Relaxed crystal structures

Tl2Ag2ZrSe4 (C2/m), relaxed in r2SCAN+rVV10:
{"group": "C2/m", "cell": {"a": 14.384, "b": 4.043, "c": 9.366, "beta": 126.16}, "sites": [["Tl", "4i", 0.3694, 0, 0.3004], ["Ag", "4i", 0.2996, 0, 0.6294], ["Zr", "2a", 0, 0, 0], ["Se", "4i", 0.067, 0, 0.3423], ["Se", "4i", 0.3542, 0, 0.9511]]}

AgZr3Se6 (P-31m), relaxed in r2SCAN+rVV10:
{"group": "P-31m", "cell": {"a": 6.538, "c": 6.552}, "sites": [["Zr", "1a", 0, 0, 0], ["Zr", "2c", "1/3", "2/3", 0], ["Ag", "1b", 0, 0, 0.5], ["Se", "6k", 0.3389, 0, 0.2447]]}

AgZr3Se6 (P31m), no spin, relaxed in r2SCAN+rVV10:
{"group": "P31m", "cell": {"a": 6.568, "c": 7.025}, "sites": [["Zr", "3c", 0.3384, 0, 0], ["Se", "1a", 0, 0, 0.2163], ["Se", "2b", "1/3", "2/3", 0.2274], ["Se", "3c", 0.6575, 0, 0.7705], ["Ag", "1a", 0, 0, 0.5723]]}

Ag2ZrSe3 (C2/m), relaxed in r2SCAN+rVV10:
{"group": "C2/m", "cell": {"a": 6.846, "b": 11.896, "c": 6.916, "beta": 109.37}, "sites": [["Zr", "4g", 0, 0.1679, 0], ["Ag", "2b", 0, 0.5, 0], ["Ag", "2c", 0, 0, 0.5], ["Ag", "4h", 0, 0.6638, 0.5], ["Se", "4i", 0.2272, 0, 0.2415], ["Se", "8j", 0.2544, 0.324, 0.2359]]}

TlAgSe (P4/nmm), relaxed in r2SCANh:
{"group": "P4/nmm", "origin": 2, "cell": {"a": 4.338, "c": 8.263}, "sites": [["Ag", "2a", 0.75, 0.25, 0], ["Se", "2c", 0.25, 0.25, 0.2101], ["Tl", "2c", 0.25, 0.25, 0.6568]]}

TlAgSe (F-43m), relaxed in r2SCAN+rVV10:
{"group": "F-43m", "cell": {"a": 6.723}, "sites": [["Tl", "4b", 0.5, 0.5, 0.5], ["Ag", "4c", 0.25, 0.25, 0.25], ["Se", "4a", 0, 0, 0]]}

Ag2Zr5Se11 (C2/m), relaxed in r2SCAN+rVV10:
{"group": "C2/m", "cell": {"a": 13.148, "b": 3.801, "c": 17.752, "beta": 87.77}, "sites": [["Zr", "2a", 0, 0, 0], ["Zr", "4i", 0.5515, 0, 0.1789], ["Zr", "4i", 0.1074, 0, 0.3625], ["Ag", "4i", 0.6559, 0, 0.5146], ["Se", "4i", 0.9171, 0, 0.141], ["Se", "4i", 0.6339, 0, 0.038], ["Se", "4i", 0.4752, 0, 0.3211], ["Se", "4i", 0.1832, 0, 0.218], ["Se", "4i", 0.7496, 0, 0.3819], ["Se", "2c", 0, 0, 0.5]]}

Ag2Se (P212121), relaxed in r2SCAN+rVV10:
{"group": "P2_12_12_1", "cell": {"a": 4.444, "b": 7.035, "c": 7.533}, "sites": [["Ag", "4a", 0.8195, 0.1188, 0.4513], ["Ag", "4a", 0.4864, 0.7707, 0.3723], ["Se", "4a", 0.121, 0.9936, 0.1651]]}

TlAgZr2Se5 (P21/m), relaxed in r2SCAN+rVV10:
{"group": "P2_1/m", "cell": {"a": 13.106, "b": 3.837, "c": 9.689, "beta": 91.84}, "sites": [["Tl", "2e", 0.2996, 0.75, 0.6203], ["Ag", "2e", 0.1743, 0.25, 0.1182], ["Zr", "2e", 0.371, 0.75, 0.0434], ["Zr", "2e", 0.0625, 0.75, 0.3295], ["Se", "2e", 0.9832, 0.25, 0.1721], ["Se", "2e", 0.2624, 0.75, 0.2739], ["Se", "2e", 0.4891, 0.25, 0.1628], ["Se", "2e", 0.7267, 0.75, 0.1069], ["Se", "2e", 0.1151, 0.25, 0.5265]]}

NaTlZr2Se5 (P21/m), no spin, relaxed in r2SCAN+rVV10:
{"group": "P2_1/m", "cell": {"a": 14.292, "b": 3.866, "c": 9.032, "beta": 79.25}, "sites": [["Tl", "2e", 0.3118, 0.75, 0.4331], ["Na", "2e", 0.151, 0.25, -0.0714], ["Zr", "2e", 0.3844, 0.75, -0.048], ["Zr", "2e", 0.0505, 0.75, 0.3097], ["Se", "2e", 0.9732, 0.25, 0.1767], ["Se", "2e", 0.2154, 0.75, 0.1294], ["Se", "2e", 0.4269, 0.25, 0.1513], ["Se", "2e", 0.6478, 0.75, 0.2335], ["Se", "2e", 0.1161, 0.25, 0.4804]]}
